Relaxed structures from a DFT study of Li on Zn's site next to Li on Zn's site in InGaZnO4 (P2/m)

They can include metastable forms and reference structures, such as a clean host or a free molecule. Learned potentials proposed many of the starting structures, and made any amorphous part.

A periodic cell (Ga24In24Li2O96Zn22, charge -1, net moment 1 μB), relaxed in HSE06:
168
Lattice="-9.4983 3.2922 -8.6329 -2.0037 -9.8765 8.6329 -7.7547 6.5843 8.6329" pbc="T T T"
O -11.454 4.949 -5.443
O -8.596 3.307 -5.317
In -10.492 0.022 -4.274
In -7.623 1.645 -4.34
In -10.507 3.291 -4.344
O -6.658 -0.006 -3.329
O -12.398 3.288 -3.323
O -9.539 -1.646 -3.186
O -9.546 1.662 -3.189
Zn -12.444 0.008 -1.3
Zn -6.691 -0.002 -1.336
Zn -12.448 3.298 -1.332
Zn -6.693 3.297 -1.323
Zn -12.449 6.584 -1.314
Ga -9.547 -1.647 -1.24
Ga -3.799 1.639 -1.248
Ga -9.548 1.654 -1.238
Ga -9.553 4.945 -1.241
Ga -15.315 8.208 -1.248
O -10.457 -3.297 -1.055
O -10.456 0.002 -1.053
O -4.713 -0.003 -1.054
O -10.465 3.296 -1.044
O -7.706 -1.65 -0.924
O -7.706 1.645 -0.939
O -13.464 1.651 -0.914
O -13.465 4.938 -0.92
O -9.543 -4.929 0.933
O -3.814 -1.654 0.949
O -9.541 -1.646 0.924
O -9.538 1.646 0.92
O -3.797 1.642 0.937
O -9.54 4.938 0.924
O -12.538 -3.297 1.037
O -12.538 -0.006 1.037
O -6.793 -0.001 1.033
O -6.792 3.296 1.028
O -15.286 4.939 0.978
O -12.536 6.59 1.043
O -15.288 8.244 0.965
O -6.785 -3.3 1.053
O -1.036 -0.007 1.074
O -12.534 3.293 1.05
Ga -7.703 -4.937 1.249
Ga -13.451 -1.651 1.245
Ga -1.95 -1.675 1.171
Ga -7.695 -1.649 1.248
Ga -13.455 1.65 1.23
Ga -13.45 4.94 1.231
Zn -16.336 6.583 1.247
Zn -10.563 -6.582 1.321
Zn -10.558 -3.287 1.345
Zn -4.8 -3.31 1.309
Zn -10.554 0.004 1.338
Zn -4.818 -0.004 1.329
Ga -7.696 1.647 1.255
Zn -10.556 3.292 1.334
O -7.705 -4.939 3.196
O -13.456 -1.652 3.186
O -7.696 -1.653 3.187
O -1.948 -1.664 3.172
O -13.45 1.643 3.178
O -7.688 1.647 3.185
O -13.438 4.944 3.187
O -7.7 4.939 3.186
O -13.436 8.23 3.194
O -10.601 -3.275 3.329
O -4.84 -3.328 3.303
O -10.607 0.009 3.315
O -4.867 -0.001 3.316
O -16.38 3.29 3.286
O -10.603 3.28 3.316
O -4.866 3.294 3.318
O -16.377 6.594 3.29
O -10.599 6.565 3.322
In -6.751 -6.586 4.311
In -9.63 -4.932 4.333
In -12.505 -3.29 4.329
In -6.753 -3.289 4.305
In -15.389 -1.648 4.319
In -3.874 -1.649 4.285
In -12.507 -0.001 4.299
In -15.382 1.649 4.278
In -3.887 1.646 4.317
In -12.505 3.294 4.295
In -15.387 4.941 4.26
In -12.498 6.579 4.326
In -3.895 -4.94 4.403
In -9.62 -1.623 4.353
In -6.768 0.002 4.352
In -9.606 1.646 4.358
In -6.771 3.29 4.353
In -9.619 4.915 4.352
O -8.65 -6.59 5.318
O -2.909 -6.609 5.345
O -14.408 -3.29 5.325
O -8.647 -3.293 5.326
O -2.909 -3.272 5.345
O -14.407 0.006 5.307
O -8.651 -0.002 5.328
O -14.415 3.295 5.293
O -8.653 3.293 5.333
O -5.794 -8.227 5.435
O -11.563 -4.939 5.441
O -5.79 -1.662 5.431
O -11.567 -1.638 5.447
O -17.299 1.63 5.442
O -11.589 1.646 5.431
O -5.793 1.646 5.442
O -11.562 4.929 5.449
O -5.822 -4.939 5.455
Zn -2.945 -6.603 7.334
Zn -8.704 -3.252 7.317
Zn -14.463 -0.003 7.292
Li -8.655 -0.044 7.28
Zn -14.462 3.295 7.278
Li -8.653 3.338 7.285
Zn -8.701 6.545 7.301
Ga -5.815 -4.935 7.406
Ga -11.542 -1.64 7.393
Ga -5.813 -1.623 7.381
Ga -17.31 1.634 7.39
Ga -11.612 1.646 7.361
O -9.729 1.647 7.425
Ga -5.83 1.647 7.391
Ga -11.538 4.932 7.393
O -6.713 -6.591 7.588
O -12.468 -3.287 7.587
O -6.713 -3.283 7.597
O -18.218 -0.007 7.601
O -12.491 -0.001 7.603
O -6.689 0 7.614
O -12.492 3.293 7.6
O -6.689 3.293 7.623
O -3.963 -8.25 7.719
O -9.712 -4.929 7.693
O -3.965 -4.943 7.693
O -15.47 -1.639 7.711
O -9.727 -1.641 7.742
O -15.467 1.647 7.702
O -9.722 4.939 7.743
O -11.444 1.646 9.485
O -5.794 -4.947 9.558
O -5.797 -1.655 9.59
O -11.569 -1.638 9.59
O -8.793 -3.286 9.687
O -14.539 0.01 9.689
O -8.83 0.066 9.668
O -8.829 3.231 9.674
Ga -9.705 -1.615 9.801
Ga -3.955 -8.243 9.873
Ga -9.702 -4.93 9.879
Zn -6.818 -3.292 9.945
Ga -15.452 -1.642 9.875
Zn -12.554 0.017 9.945
Zn -6.841 0.005 9.877
Zn -6.821 -6.59 9.967
Zn -12.563 -3.294 9.965
Ga -9.681 1.648 10.085
O -9.697 -1.626 11.801
O -6.855 -3.3 11.936
O -12.595 0.027 11.94
O -9.723 1.646 11.94
In -8.762 -3.292 12.918
In -11.622 -1.65 12.917
In -8.748 -0.022 12.992
O -10.649 -3.283 13.947
O -7.807 -4.927 14.071

A periodic cell (Ga24In24Li2O96Zn22, charge -2), relaxed in HSE06:
168
Lattice="-9.4983 3.2922 -8.6329 -2.0037 -9.8765 8.6329 -7.7547 6.5843 8.6329" pbc="T T T"
O -11.455 4.952 -5.441
O -8.598 3.305 -5.317
In -10.51 -0.003 -4.416
In -7.627 1.641 -4.328
In -10.508 3.29 -4.33
O -6.65 -0.008 -3.32
O -12.405 3.299 -3.313
O -9.558 -1.648 -3.235
O -9.561 1.636 -3.216
Zn -12.438 -0.001 -1.355
Ga -9.556 -1.646 -1.299
Zn -6.694 -0.006 -1.329
Ga -9.553 1.64 -1.27
Zn -12.447 3.294 -1.322
Zn -6.695 3.293 -1.319
Zn -12.446 6.585 -1.316
Ga -3.798 1.639 -1.244
Ga -9.553 4.938 -1.244
Ga -15.314 8.211 -1.243
O -10.461 -3.288 -1.052
O -10.46 -0.006 -1.058
O -10.459 3.286 -1.061
O -4.716 -0.001 -1.043
O -7.715 1.643 -0.954
O -7.724 -1.65 -0.947
O -13.452 1.637 -0.929
O -13.457 4.939 -0.918
O -9.548 -4.925 0.937
O -9.547 -1.639 0.937
O -9.54 1.643 0.919
O -3.793 1.647 0.933
O -9.542 4.926 0.926
O -12.537 -3.29 1.049
O -6.808 -3.29 1.038
O -3.819 -1.643 0.952
O -12.531 -0.006 1.047
O -6.802 -0.002 1.029
O -12.528 3.287 1.044
O -6.793 3.285 1.025
O -15.277 4.939 0.974
O -15.286 8.255 0.952
O -1.032 0.015 1.057
O -12.537 6.589 1.051
Ga -7.711 -4.935 1.246
Ga -1.949 -1.658 1.171
Ga -13.446 -1.646 1.242
Ga -13.444 1.641 1.24
Ga -13.446 4.936 1.241
Zn -16.331 6.589 1.242
Zn -10.562 -6.574 1.321
Zn -10.558 -3.28 1.332
Zn -4.821 -3.296 1.317
Ga -7.712 -1.646 1.255
Zn -10.553 0.003 1.347
Zn -4.821 -0.001 1.331
Ga -7.706 1.643 1.268
Zn -10.553 3.28 1.354
O -7.703 -4.938 3.196
O -7.696 -1.653 3.193
O -13.455 -1.645 3.191
O -1.969 -1.613 3.173
O -13.446 1.644 3.188
O -7.692 1.646 3.194
O -13.429 4.934 3.193
O -7.697 4.935 3.187
O -13.441 8.228 3.198
O -10.599 -3.275 3.325
O -4.869 -3.29 3.311
O -10.605 0.014 3.329
O -4.874 0.009 3.318
O -16.336 3.284 3.279
O -10.602 3.274 3.331
O -4.867 3.298 3.316
O -16.334 6.595 3.284
O -10.599 6.556 3.327
In -6.752 -6.587 4.324
In -9.629 -4.932 4.323
In -3.864 -4.941 4.276
In -12.503 -3.287 4.322
In -6.752 -3.289 4.325
In -15.386 -1.644 4.319
In -3.878 -1.641 4.297
In -12.501 0.004 4.322
In -15.382 1.651 4.295
In -3.888 1.65 4.319
In -12.499 3.287 4.326
In -15.382 4.937 4.274
In -12.498 6.575 4.325
In -9.619 -1.623 4.356
In -6.771 0.003 4.362
In -9.611 1.644 4.415
In -6.772 3.291 4.359
In -9.618 4.911 4.363
O -8.653 -6.589 5.32
O -2.895 -6.591 5.297
O -14.407 -3.288 5.322
O -8.649 -3.3 5.33
O -2.896 -3.288 5.296
O -14.41 0.006 5.314
O -8.646 -0.013 5.338
O -14.41 3.296 5.309
O -8.645 3.299 5.341
O -5.8 -8.237 5.445
O -11.561 -4.939 5.438
O -5.797 -4.942 5.438
O -5.792 -1.652 5.443
O -11.566 -1.648 5.448
O -17.314 1.656 5.415
O -5.79 1.651 5.446
O -11.577 1.644 5.452
O -11.561 4.935 5.456
Zn -2.941 -6.59 7.278
Zn -8.704 -3.25 7.323
Zn -14.444 0.003 7.307
Li -8.71 0.041 7.298
Zn -14.445 3.291 7.3
Li -8.709 3.253 7.299
Zn -8.703 6.544 7.316
Ga -5.801 -4.934 7.381
Ga -11.544 -1.638 7.4
Ga -5.81 -1.621 7.391
Ga -17.314 1.647 7.356
Ga -11.521 1.644 7.405
Ga -5.826 1.649 7.4
Ga -11.541 4.926 7.404
O -6.711 -6.585 7.583
O -12.469 -3.296 7.586
O -6.707 -3.289 7.585
O -18.212 0.003 7.586
O -12.477 -0.002 7.592
O -6.683 0.004 7.62
O -12.479 3.29 7.593
O -6.686 3.293 7.623
O -3.959 -8.229 7.704
O -9.714 -4.934 7.692
O -3.956 -4.941 7.696
O -15.464 -1.641 7.704
O -9.729 -1.646 7.742
O -15.477 1.647 7.691
O -9.732 1.647 7.749
O -9.726 4.942 7.748
O -5.789 -4.947 9.559
O -11.572 -1.654 9.586
O -5.78 -1.667 9.576
O -11.584 1.644 9.601
O -8.786 -3.307 9.676
O -14.557 0.008 9.682
Ga -9.697 1.646 9.724
Ga -9.703 -1.634 9.801
O -8.793 -0.007 9.768
O -8.795 3.3 9.774
Ga -3.95 -8.229 9.874
Ga -9.703 -4.939 9.882
Zn -6.813 -3.296 9.947
Ga -15.456 -1.643 9.88
Zn -6.831 -0.003 9.871
Zn -6.819 -6.585 9.965
Zn -12.561 -3.302 9.971
Zn -12.571 0 9.953
O -9.719 -1.677 11.802
O -9.728 1.645 11.796
O -6.854 -3.298 11.937
O -12.622 -0.014 11.949
In -8.765 0.003 12.848
In -8.762 -3.291 12.933
In -11.624 -1.658 12.933
O -10.653 -3.291 13.961
O -7.803 -4.925 14.072

A periodic cell (Ga24In24Li2O96Zn22, charge -1, net moment 1 μB), relaxed in DD-r2SCAN (24.7% exact exchange):
168
Lattice="-9.4467 3.2725 -8.5453 -1.9887 -9.8174 8.5453 -7.7065 6.545 8.5453" pbc="T T T"
O -11.39 4.92 -5.39
O -8.55 3.288 -5.267
In -7.582 1.636 -4.297
In -10.448 3.272 -4.299
In -10.434 0.022 -4.228
O -6.623 -0.006 -3.292
O -12.329 3.269 -3.286
O -9.493 1.654 -3.153
O -9.485 -1.635 -3.149
Zn -12.372 0.008 -1.276
Zn -6.652 -0.001 -1.314
Zn -12.377 3.279 -1.31
Zn -6.654 3.278 -1.301
Zn -12.378 6.545 -1.292
Ga -9.494 -1.636 -1.22
Ga -9.496 1.646 -1.219
Ga -3.78 1.629 -1.229
Ga -9.501 4.916 -1.222
Ga -15.231 8.162 -1.228
O -10.397 -3.276 -1.041
O -10.397 0.003 -1.039
O -4.686 -0.004 -1.039
O -10.407 3.277 -1.029
O -7.663 -1.639 -0.914
O -13.39 1.642 -0.905
O -7.664 1.636 -0.929
O -13.393 4.909 -0.911
O -9.487 -4.899 0.925
O -9.485 -1.635 0.915
O -3.79 -1.645 0.941
O -9.481 1.637 0.912
O -3.775 1.632 0.929
O -9.484 4.91 0.914
O -12.466 -3.277 1.023
O -6.745 -3.279 1.04
O -12.466 -0.006 1.023
O -6.754 0 1.019
O -12.462 3.274 1.036
O -6.754 3.278 1.014
O -15.199 4.909 0.969
O -12.464 6.55 1.028
O -15.199 8.195 0.956
O -1.032 -0.008 1.061
Ga -7.657 -4.907 1.23
Ga -1.937 -1.666 1.158
Ga -13.372 -1.642 1.227
Ga -7.648 -1.638 1.23
Ga -13.376 1.64 1.212
Ga -7.65 1.638 1.237
Ga -13.372 4.911 1.213
Zn -16.246 6.545 1.229
Zn -10.505 -6.542 1.299
Zn -10.499 -3.266 1.324
Zn -4.773 -3.292 1.288
Zn -10.495 0.004 1.316
Zn -4.792 -0.005 1.308
Zn -10.498 3.274 1.312
O -1.936 -1.654 3.138
O -13.371 1.633 3.143
O -7.659 -4.91 3.16
O -13.378 -1.642 3.152
O -7.651 -1.642 3.153
O -7.643 1.637 3.151
O -16.287 3.27 3.249
O -13.36 4.915 3.151
O -7.655 4.909 3.152
O -13.357 8.181 3.158
O -10.54 -3.255 3.292
O -4.81 -3.31 3.266
O -10.545 0.009 3.278
O -4.84 -0.001 3.28
O -10.541 3.262 3.279
O -4.839 3.275 3.282
O -10.538 6.525 3.285
O -16.284 6.556 3.253
In -3.852 -1.639 4.241
In -15.292 1.639 4.234
In -15.297 4.911 4.215
In -6.711 -6.547 4.267
In -9.573 -4.902 4.29
In -12.432 -3.269 4.286
In -6.713 -3.269 4.26
In -15.299 -1.638 4.276
In -9.564 -1.613 4.313
In -12.434 -0.001 4.257
In -6.729 0.002 4.312
In -9.55 1.637 4.312
In -3.865 1.637 4.274
In -12.432 3.275 4.252
In -6.732 3.271 4.313
In -9.563 4.886 4.311
In -12.425 6.54 4.282
In -3.872 -4.91 4.364
O -14.331 3.276 5.243
O -8.599 -6.551 5.267
O -2.891 -6.571 5.296
O -14.324 -3.27 5.276
O -8.594 -3.274 5.276
O -2.891 -3.25 5.296
O -14.323 0.007 5.257
O -8.602 -0.001 5.279
O -8.603 3.273 5.284
O -5.759 -8.177 5.383
O -11.496 -4.909 5.39
O -5.789 -4.909 5.404
O -5.756 -1.654 5.379
O -11.502 -1.628 5.395
O -17.197 1.62 5.39
O -11.521 1.637 5.38
O -5.758 1.637 5.391
O -11.496 4.9 5.397
Zn -14.376 -0.003 7.227
Li -8.601 -0.045 7.216
Zn -14.375 3.276 7.212
Li -8.599 3.321 7.221
Zn -8.647 6.507 7.235
Zn -2.924 -6.565 7.269
Ga -5.782 -4.907 7.337
Zn -8.649 -3.233 7.25
Ga -11.476 -1.629 7.324
Ga -5.78 -1.615 7.312
Ga -17.209 1.626 7.322
Ga -11.544 1.636 7.292
Ga -5.799 1.637 7.324
Ga -11.472 4.902 7.324
O -9.668 1.638 7.351
O -6.672 -6.553 7.515
O -12.395 -3.266 7.515
O -6.672 -3.265 7.525
O -18.111 -0.005 7.529
O -12.417 -0.001 7.529
O -6.649 -0.002 7.54
O -12.418 3.273 7.526
O -6.649 3.275 7.549
O -3.94 -8.202 7.641
O -9.655 -4.899 7.614
O -3.942 -4.914 7.614
O -15.381 -1.628 7.632
O -15.376 1.639 7.625
O -9.67 -1.632 7.66
O -9.665 4.911 7.661
O -11.371 1.637 9.385
O -5.757 -4.918 9.463
O -11.497 -1.627 9.494
O -5.76 -1.645 9.494
O -8.741 -3.266 9.587
O -14.451 0.01 9.587
O -8.778 0.066 9.567
O -8.777 3.211 9.573
Ga -9.644 -1.603 9.7
Ga -3.928 -8.195 9.768
Ga -9.641 -4.9 9.773
Zn -6.777 -3.273 9.836
Ga -15.358 -1.632 9.769
Zn -12.479 0.02 9.837
Zn -6.803 0.004 9.771
Zn -6.781 -6.551 9.859
Zn -12.489 -3.274 9.856
Ga -9.621 1.638 9.979
O -9.636 -1.615 11.679
O -6.812 -3.28 11.811
O -12.518 0.029 11.816
O -9.664 1.637 11.82
In -8.707 -3.272 12.787
In -11.551 -1.64 12.784
In -8.694 -0.021 12.863
O -10.582 -3.261 13.809
O -7.758 -4.895 13.932

A periodic cell (Ga24In24Li2O96Zn22, charge -2), relaxed in DD-r2SCAN (24.7% exact exchange):
168
Lattice="-9.4467 3.2725 -8.5453 -1.9887 -9.8174 8.5453 -7.7065 6.545 8.5453" pbc="T T T"
O -11.391 4.923 -5.383
O -8.55 3.286 -5.261
In -10.45 -0.002 -4.365
In -7.585 1.633 -4.278
In -10.449 3.272 -4.278
O -6.613 -0.007 -3.277
O -12.335 3.28 -3.269
O -9.505 -1.637 -3.193
O -9.507 1.627 -3.175
Ga -9.503 -1.635 -1.271
Zn -12.365 0 -1.327
Zn -6.654 -0.005 -1.301
Zn -12.375 3.275 -1.294
Zn -6.655 3.274 -1.292
Zn -12.374 6.546 -1.289
Ga -9.501 1.631 -1.244
Ga -3.778 1.629 -1.219
Ga -9.5 4.91 -1.219
Ga -15.229 8.164 -1.218
O -10.401 -3.267 -1.03
O -10.401 -0.005 -1.037
O -4.688 -0.001 -1.023
O -10.4 3.268 -1.041
O -7.681 -1.639 -0.932
O -13.377 1.627 -0.914
O -7.672 1.633 -0.94
O -13.384 4.91 -0.904
O -9.491 -4.894 0.934
O -9.49 -1.628 0.932
O -3.793 -1.633 0.949
O -9.483 1.635 0.914
O -3.77 1.638 0.93
O -9.485 4.896 0.923
O -15.196 8.207 0.949
O -12.464 -3.27 1.04
O -6.768 -3.27 1.03
O -12.458 -0.006 1.038
O -6.762 -0.001 1.02
O -1.027 0.015 1.049
O -12.455 3.268 1.035
O -6.754 3.266 1.017
O -15.188 4.91 0.971
O -12.464 6.549 1.042
Ga -7.663 -4.905 1.232
Ga -13.366 -1.635 1.229
Ga -7.665 -1.635 1.241
Ga -1.935 -1.647 1.164
Ga -13.364 1.632 1.227
Ga -13.367 4.907 1.228
Zn -16.238 6.55 1.229
Zn -10.503 -6.534 1.305
Zn -10.498 -3.259 1.315
Zn -4.793 -3.276 1.301
Zn -10.493 0.005 1.332
Zn -4.794 0 1.315
Ga -7.66 1.634 1.256
Zn -10.493 3.261 1.339
O -1.956 -1.601 3.145
O -7.657 -4.908 3.165
O -13.376 -1.634 3.161
O -7.65 -1.642 3.163
O -13.366 1.634 3.158
O -7.647 1.637 3.166
O -16.239 3.265 3.248
O -13.349 4.904 3.163
O -7.651 4.906 3.158
O -13.361 8.179 3.168
O -10.536 -3.254 3.293
O -4.839 -3.27 3.279
O -10.541 0.016 3.299
O -4.845 0.01 3.287
O -10.538 3.254 3.301
O -4.838 3.279 3.285
O -10.536 6.516 3.295
O -16.238 6.556 3.253
In -3.841 -4.911 4.238
In -15.291 4.908 4.237
In -6.711 -6.547 4.285
In -9.572 -4.902 4.284
In -12.43 -3.266 4.283
In -6.712 -3.269 4.286
In -15.295 -1.634 4.281
In -9.562 -1.613 4.319
In -3.854 -1.631 4.259
In -12.427 0.005 4.284
In -6.73 0.003 4.325
In -15.291 1.642 4.258
In -3.865 1.641 4.281
In -12.424 3.268 4.287
In -6.731 3.272 4.323
In -9.561 4.882 4.326
In -12.424 6.536 4.286
In -9.554 1.635 4.383
O -2.875 -6.551 5.253
O -8.601 -6.549 5.275
O -14.321 -3.268 5.278
O -8.597 -3.281 5.284
O -2.877 -3.269 5.251
O -14.324 0.006 5.27
O -8.594 -0.014 5.294
O -14.324 3.277 5.265
O -8.593 3.282 5.297
O -5.765 -8.187 5.398
O -11.492 -4.909 5.392
O -5.761 -4.912 5.391
O -11.499 -1.638 5.401
O -5.756 -1.643 5.396
O -17.212 1.648 5.37
O -11.511 1.634 5.406
O -5.754 1.642 5.4
O -11.494 4.906 5.409
Zn -2.919 -6.551 7.219
Zn -14.356 0.003 7.247
Li -8.654 0.039 7.238
Li -8.654 3.236 7.238
Zn -14.357 3.272 7.24
Ga -5.766 -4.905 7.318
Zn -8.647 -3.231 7.261
Ga -11.475 -1.627 7.336
Ga -5.776 -1.612 7.328
Ga -17.213 1.639 7.295
Ga -11.452 1.635 7.342
Ga -5.794 1.64 7.336
Ga -11.473 4.895 7.34
Zn -8.647 6.506 7.255
O -6.669 -6.546 7.515
O -12.393 -3.275 7.519
O -6.665 -3.271 7.518
O -18.104 0.005 7.519
O -12.401 -0.001 7.526
O -12.403 3.27 7.527
O -3.934 -8.18 7.631
O -9.656 -4.904 7.619
O -3.931 -4.911 7.624
O -15.374 -1.63 7.632
O -6.642 0.003 7.551
O -15.385 1.638 7.619
O -6.644 3.275 7.554
O -9.67 -1.636 7.666
O -9.671 1.638 7.672
O -9.667 4.913 7.672
O -5.751 -4.917 9.468
O -5.742 -1.657 9.486
O -11.498 -1.644 9.496
O -11.509 1.635 9.509
O -8.731 -3.286 9.581
O -14.468 0.008 9.585
Ga -9.633 1.637 9.635
Ga -9.641 -1.623 9.706
O -8.739 -0.007 9.675
O -8.74 3.281 9.681
Ga -3.922 -8.179 9.774
Ga -9.641 -4.909 9.782
Zn -6.772 -3.276 9.844
Ga -15.361 -1.633 9.778
Zn -12.495 0 9.849
Zn -6.79 -0.002 9.771
Zn -6.778 -6.545 9.861
Zn -12.486 -3.282 9.867
O -9.657 -1.667 11.686
O -9.667 1.636 11.679
O -6.81 -3.278 11.818
O -12.544 -0.014 11.829
In -8.709 0.003 12.724
In -8.706 -3.271 12.808
In -11.552 -1.648 12.806
O -10.586 -3.268 13.828
O -7.752 -4.894 13.939

A periodic cell (Ga24In24Li2O96Zn22, charge -1, net moment 1 μB), relaxed in r2SCAN:
168
Lattice="-9.5138 3.2959 -8.5977 -2.0024 -9.8877 8.5977 -7.7605 6.5918 8.5977" pbc="T T T"
O -11.472 4.956 -5.426
O -8.61 3.312 -5.308
In -10.508 0.021 -4.259
In -7.635 1.648 -4.323
In -10.522 3.296 -4.326
O -6.671 -0.006 -3.305
O -12.416 3.291 -3.3
O -9.551 -1.647 -3.169
O -9.56 1.665 -3.172
Zn -12.459 0.008 -1.285
Zn -6.701 -0.001 -1.319
Zn -12.463 3.302 -1.316
Zn -6.702 3.3 -1.307
Zn -12.464 6.593 -1.297
Ga -9.562 -1.648 -1.226
Ga -3.808 1.642 -1.232
Ga -9.564 1.656 -1.224
Ga -9.569 4.95 -1.226
Ga -15.338 8.219 -1.23
O -10.476 -3.299 -1.044
O -10.475 0.002 -1.042
O -4.726 -0.002 -1.04
O -10.485 3.3 -1.031
O -7.714 -1.652 -0.919
O -7.716 1.647 -0.932
O -13.48 1.653 -0.91
O -13.48 4.943 -0.914
O -9.558 -4.933 0.927
O -3.821 -1.655 0.944
O -9.555 -1.647 0.918
O -9.552 1.648 0.915
O -3.804 1.644 0.931
O -9.555 4.943 0.919
O -12.548 -3.3 1.024
O -6.789 -3.301 1.043
O -12.548 -0.007 1.024
O -6.798 0 1.021
O -12.544 3.296 1.038
O -6.796 3.299 1.017
O -15.306 4.944 0.972
O -12.547 6.598 1.029
O -15.308 8.254 0.957
O -1.033 -0.006 1.062
Ga -7.71 -4.941 1.232
Ga -13.465 -1.653 1.229
Ga -1.951 -1.674 1.162
Ga -7.702 -1.649 1.234
Ga -7.704 1.649 1.244
Ga -13.468 1.651 1.215
Ga -13.463 4.946 1.217
Zn -16.356 6.592 1.235
Zn -10.578 -6.588 1.303
Zn -10.573 -3.289 1.329
Zn -4.807 -3.314 1.291
Zn -10.568 0.004 1.323
Zn -4.826 -0.003 1.313
Zn -10.57 3.295 1.32
O -7.715 -4.944 3.176
O -13.473 -1.654 3.167
O -7.708 -1.651 3.171
O -1.95 -1.665 3.152
O -13.467 1.645 3.158
O -7.7 1.649 3.171
O -7.711 4.941 3.171
O -13.454 4.951 3.167
O -13.452 8.239 3.174
O -10.614 -3.278 3.306
O -4.845 -3.332 3.277
O -10.618 0.009 3.293
O -4.875 0 3.293
O -16.4 3.292 3.259
O -10.613 3.284 3.295
O -4.874 3.298 3.296
O -16.397 6.603 3.263
O -10.612 6.57 3.299
In -15.405 4.947 4.24
In -6.759 -6.592 4.293
In -9.641 -4.937 4.315
In -12.52 -3.293 4.312
In -6.761 -3.292 4.287
In -15.407 -1.651 4.303
In -3.88 -1.65 4.267
In -9.633 -1.625 4.34
In -12.523 -0.002 4.28
In -6.777 0.002 4.339
In -9.62 1.648 4.35
In -3.892 1.648 4.3
In -15.401 1.651 4.262
In -12.52 3.299 4.276
In -6.78 3.293 4.341
In -9.631 4.92 4.34
In -12.513 6.588 4.31
In -3.896 -4.945 4.379
O -8.66 -6.598 5.306
O -2.912 -6.616 5.331
O -14.425 -3.294 5.314
O -8.656 -3.298 5.315
O -2.911 -3.275 5.331
O -14.424 0.006 5.296
O -8.663 -0.002 5.325
O -14.433 3.3 5.281
O -8.665 3.295 5.332
O -5.799 -8.235 5.419
O -11.576 -4.945 5.425
O -5.828 -4.944 5.437
O -5.796 -1.664 5.416
O -11.583 -1.639 5.432
O -17.318 1.632 5.425
O -11.608 1.648 5.41
O -5.798 1.648 5.429
O -11.578 4.935 5.434
Zn -2.945 -6.61 7.313
Zn -8.712 -3.256 7.298
Zn -14.473 -0.001 7.275
Li -8.675 -0.027 7.282
Ga -11.609 1.648 7.337
Zn -14.473 3.298 7.26
Li -8.673 3.326 7.289
Zn -8.709 6.553 7.283
Ga -5.823 -4.941 7.383
Ga -11.557 -1.641 7.374
Ga -5.822 -1.624 7.362
Ga -17.332 1.638 7.37
O -9.739 1.65 7.419
Ga -5.837 1.649 7.375
Ga -11.554 4.937 7.374
O -6.725 -6.598 7.565
O -12.487 -3.291 7.566
O -6.725 -3.288 7.575
O -18.244 -0.006 7.579
O -12.505 0.002 7.584
O -6.701 0 7.591
O -12.508 3.294 7.58
O -6.7 3.297 7.601
O -3.964 -8.258 7.688
O -9.72 -4.935 7.665
O -3.967 -4.948 7.664
O -15.484 -1.639 7.68
O -9.735 -1.645 7.709
O -15.482 1.651 7.674
O -9.731 4.947 7.709
O -5.8 -4.954 9.519
O -5.802 -1.658 9.547
O -11.457 1.649 9.454
O -8.797 -3.292 9.643
O -11.581 -1.641 9.55
O -14.548 0.011 9.641
O -8.831 0.063 9.617
O -8.829 3.238 9.623
Ga -3.954 -8.252 9.823
Ga -9.709 -4.937 9.83
Ga -15.464 -1.643 9.825
Ga -9.712 -1.618 9.758
Zn -6.846 0.003 9.829
Zn -6.828 -6.598 9.917
Zn -12.576 -3.299 9.914
Zn -6.824 -3.297 9.893
Zn -12.567 0.02 9.891
Ga -9.682 1.651 10.017
O -9.704 -1.628 11.745
O -6.86 -3.304 11.877
O -12.607 0.028 11.879
O -9.728 1.648 11.879
In -8.768 -3.296 12.867
In -11.633 -1.652 12.862
In -8.755 -0.019 12.937
O -10.657 -3.284 13.9
O -7.812 -4.931 14.022
